Relaxed structures: LuSbI6

In LuSbI6, every I atom was replaced by Cl or Br. Each began in the structure of LuSbI6, and the atoms and the lattice relaxed within its symmetry.

LuSbI6 (C2), relaxed in PBEsol+D3(BJ) (SIESTA):
{"group": "C2", "cell": {"a": 7.103, "b": 12.312, "c": 6.966, "beta": 109.56}, "sites": [["I", "4c", 0.2376, 0.662, 0.7365], ["I", "4c", 0.2441, 0.0065, 0.7358], ["I", "4c", 0.2444, 0.8319, 0.2667], ["Lu", "2a", 0, 0.9989, 0], ["Sb", "2a", 0, 0.3342, 0]]}

LuSbCl6 (C2), relaxed in rVV10 (our DFT code):
{"group": "C2", "cell": {"a": 6.789, "b": 11.739, "c": 6.272, "beta": 111.05}, "sites": [["Cl", "4c", 0.2313, 0.1616, 0.258], ["Cl", "4c", 0.2374, 0.9956, 0.7515], ["Cl", "4c", 0.2499, 0.8432, 0.251], ["Lu", "2a", 0, 0.0004, 0], ["Sb", "2a", 0, 0.3327, 0]]}

LuSbCl6 (C2), relaxed in r2SCAN+D3(BJ) (our DFT code):
{"group": "C2", "cell": {"a": 6.746, "b": 11.665, "c": 6.337, "beta": 110.57}, "sites": [["Cl", "4c", 0.225, 0.1624, 0.2505], ["Cl", "4c", 0.2378, 0.9929, 0.7566], ["Cl", "4c", 0.2492, 0.3451, 0.755], ["Lu", "2a", 0, 0.0004, 0], ["Sb", "2a", 0, 0.3329, 0]]}

LuSbCl6 (C2), relaxed in PBEsol+D3(BJ) (SIESTA):
{"group": "C2", "cell": {"a": 6.545, "b": 11.354, "c": 5.985, "beta": 111.36}, "sites": [["Cl", "4c", 0.2397, 0.0018, 0.7444], ["Cl", "4c", 0.2457, 0.1604, 0.2664], ["Cl", "4c", 0.2464, 0.8385, 0.2607], ["Lu", "2a", 0, 0.0002, 0], ["Sb", "2a", 0, 0.3324, 0]]}

LuSbBr6 (C2), relaxed in rVV10 (our DFT code):
{"group": "C2", "cell": {"a": 7.027, "b": 12.165, "c": 6.711, "beta": 110.29}, "sites": [["Br", "4c", 0.2408, 0.9993, 0.7482], ["Br", "4c", 0.2412, 0.1618, 0.2595], ["Br", "4c", 0.2472, 0.8393, 0.254], ["Lu", "2a", 0, 0.0003, 0], ["Sb", "2a", 0, 0.3331, 0]]}

LuSbBr6 (C2), relaxed in r2SCAN+D3(BJ) (our DFT code):
{"group": "C2", "cell": {"a": 6.995, "b": 12.109, "c": 6.771, "beta": 109.94}, "sites": [["Br", "4c", 0.233, 0.1626, 0.252], ["Br", "4c", 0.2409, 0.9958, 0.7541], ["Br", "4c", 0.2488, 0.8418, 0.2471], ["Lu", "2a", 0, 0.0003, 0], ["Sb", "2a", 0, 0.3331, 0]]}

LuSbBr6 (C2), relaxed in PBEsol+D3(BJ) (SIESTA):
{"group": "C2", "cell": {"a": 6.735, "b": 11.686, "c": 6.402, "beta": 110.29}, "sites": [["Br", "4c", 0.2423, 0.0047, 0.7397], ["Br", "4c", 0.2439, 0.835, 0.2638], ["Br", "4c", 0.245, 0.6608, 0.7343], ["Lu", "2a", 0, 0.9998, 0], ["Sb", "2a", 0, 0.3332, 0]]}
